Relaxed crystal structures

AgTcO4 (I41/a), relaxed in r2SCAN:
{"group": "I4_1/a", "origin": 2, "cell": {"a": 5.292, "c": 11.586}, "sites": [["Tc", "4a", 0, 0.25, 0.125], ["Ag", "4b", 0, 0.25, 0.625], ["O", "16f", 0.1359, 0.0169, 0.2086]]}

TaVO5 (P4/n), relaxed in r2SCAN:
{"group": "P4/n", "origin": 2, "cell": {"a": 6.749, "c": 3.989}, "sites": [["Ta", "2c", 0.25, 0.25, 0.2115], ["V", "2b", 0.25, 0.75, 0.5], ["O", "2c", 0.25, 0.25, 0.7559], ["O", "8g", 0.281, 0.5417, 0.2636]]}

Ta3V7O25 (P4/n), relaxed in r2SCAN:
{"group": "P4/n", "origin": 2, "cell": {"a": 6.553, "c": 20.633}, "sites": [["Ta", "2c", 0.25, 0.25, 0.2394], ["Ta", "2c", 0.25, 0.25, 0.4384], ["Ta", "2c", 0.25, 0.25, 0.6352], ["V", "2c", 0.25, 0.25, 0.0424], ["V", "2c", 0.25, 0.25, 0.835], ["V", "2b", 0.25, 0.75, 0.5], ["V", "4f", 0.25, 0.75, 0.1016], ["V", "4f", 0.25, 0.75, 0.3007], ["O", "2c", 0.25, 0.25, 0.9654], ["O", "2c", 0.25, 0.25, 0.1541], ["O", "2c", 0.25, 0.25, 0.3519], ["O", "2c", 0.25, 0.25, 0.5489], ["O", "2c", 0.25, 0.25, 0.7568], ["O", "8g", 0.2692, 0.5361, 0.0555], ["O", "8g", 0.3025, 0.5454, 0.2538], ["O", "8g", 0.3054, 0.5444, 0.4528], ["O", "8g", 0.304, 0.5406, 0.6528], ["O", "8g", 0.2711, 0.5295, 0.8531]]}

Ta2V4O15 (P4/n), relaxed in r2SCAN:
{"group": "P4/n", "origin": 2, "cell": {"a": 6.592, "c": 12.23}, "sites": [["Ta", "2c", 0.25, 0.25, 0.0618], ["Ta", "2c", 0.25, 0.25, 0.3953], ["V", "2c", 0.25, 0.25, 0.7334], ["V", "2b", 0.25, 0.75, 0.5], ["V", "4f", 0.25, 0.75, 0.1706], ["O", "2c", 0.25, 0.25, 0.9167], ["O", "2c", 0.25, 0.25, 0.2513], ["O", "2c", 0.25, 0.25, 0.6005], ["O", "8g", 0.2866, 0.5439, 0.0896], ["O", "8g", 0.2995, 0.5411, 0.423], ["O", "8g", 0.2835, 0.5336, 0.7534]]}

TaVO5 (Cmcm), relaxed in r2SCAN:
{"group": "Cmcm", "cell": {"a": 6.739, "b": 12.484, "c": 5.549}, "sites": [["Ta", "4c", 0, 0.104, 0.25], ["V", "4c", 0, 0.6976, 0.25], ["O", "4a", 0, 0, 0], ["O", "8f", 0, 0.2249, 0.5012], ["O", "8g", 0.2089, 0.618, 0.25]]}

TaVO5 (Pnma), relaxed in r2SCAN:
{"group": "Pnma", "cell": {"a": 7.53, "b": 6.798, "c": 7.806}, "sites": [["Ta", "4c", 0.1053, 0.25, 0.2665], ["V", "4c", 0.8755, 0.25, 0.8696], ["O", "4c", 0.6871, 0.25, -0.0045], ["O", "4c", 0.0468, 0.25, 0.0086], ["O", "8d", 0.119, 0.5422, 0.2527], ["O", "4c", 0.3627, 0.25, 0.1907]]}
